Relaxed surfaces of Ti9Co8Sn3C6 (P4/mmm)

Miller indices refer to the conventional cell with roughly a = 4.3 Å, c = 16.8 Å. A slab's termination, or an adsorbate's site, needn't be the most stable one. Unless it was free, the lattice is the bulk crystal's, which may come from another functional.

A (001) slab (12 C, 16 Co, 6 Sn and 18 Ti atoms, net moment 0.3 μB), relaxed in r2SCAN with the first 34 atoms held:
52
Lattice="4.3137 0 0 0 4.3137 0 0 0 46.1902" pbc="T T F"
Co 2.157 0 12.151
Co 0 2.157 12.151
Sn 0 0 13.651
Ti 2.157 2.157 13.651
Co 2.157 0 15.15
Co 0 2.157 15.15
Sn 2.157 2.157 16.647
Ti 0 0 16.68
Co 2.157 0 18.038
Co 0 2.157 18.038
C 2.157 0 19.909
C 0 2.157 19.909
Ti 0 0 19.951
Ti 2.157 2.157 19.951
C 0 0 22.047
Ti 2.157 0 22.047
Ti 0 2.157 22.047
C 2.157 2.157 22.047
Ti 0 0 24.143
Ti 2.157 2.157 24.143
C 2.157 0 24.186
C 0 2.157 24.186
Co 2.157 0 26.056
Co 0 2.157 26.056
Ti 0 0 27.414
Sn 2.157 2.157 27.447
Co 2.157 0 28.944
Co 0 2.157 28.944
Sn 0 0 30.444
Ti 2.157 2.157 30.444
Co 2.157 0 31.943
Co 0 2.157 31.943
Sn 2.157 2.157 33.44
Ti 0 0 33.473
C 2.157 0 7.323
C 0 2.157 7.323
Ti 0 0 7.467
Ti 2.157 2.157 7.506
Co 2.157 0 9.25
Co 0 2.157 9.25
Ti 0 0 10.611
Sn 2.157 2.157 10.654
Co 2.157 0 34.819
Co 0 2.157 34.819
Ti 0 0 36.708
C 2.157 0 36.708
C 0 2.157 36.708
Ti 2.157 2.157 36.702
Ti 2.157 0 38.765
Ti 0 2.157 38.765
C 0 0 38.853
C 2.157 2.157 38.863

A (001) slab (12 C, 16 Co, 6 Sn and 18 Ti atoms, net moment 1.4 μB), relaxed in r2SCAN with the first 38 atoms held:
52
Lattice="4.3137 0 0 0 4.3137 0 0 0 46.789" pbc="T T F"
Sn 2.157 2.157 11.846
Ti 0 0 11.879
Co 2.157 0 13.237
Co 0 2.157 13.237
Ti 0 0 15.15
C 2.157 0 15.107
C 0 2.157 15.107
Ti 2.157 2.157 15.15
C 0 0 17.246
Ti 2.157 0 17.246
Ti 0 2.157 17.246
C 2.157 2.157 17.246
Ti 0 0 19.342
Ti 2.157 2.157 19.342
C 2.157 0 19.384
C 0 2.157 19.384
Co 2.157 0 21.255
Co 0 2.157 21.255
Ti 0 0 22.613
Sn 2.157 2.157 22.646
Co 2.157 0 24.143
Co 0 2.157 24.143
Sn 0 0 25.642
Ti 2.157 2.157 25.642
Co 2.157 0 27.142
Co 0 2.157 27.142
Sn 2.157 2.157 28.639
Ti 0 0 28.672
Co 2.157 0 30.03
Co 0 2.157 30.03
Ti 0 0 31.943
C 2.157 0 31.9
C 0 2.157 31.9
Ti 2.157 2.157 31.943
C 0 0 34.039
Ti 2.157 0 34.039
Ti 0 2.157 34.039
C 2.157 2.157 34.039
Co 2.157 0 7.522
Co 0 2.157 7.522
Ti 2.157 2.157 8.774
Sn 0 0 8.862
Co 2.157 0 10.399
Co 0 2.157 10.399
Ti 0 0 36.131
C 2.157 0 36.175
C 0 2.157 36.175
Ti 2.157 2.157 36.15
Co 2.157 0 38.059
Co 0 2.157 38.059
Ti 0 0 39.328
Sn 2.157 2.157 39.589
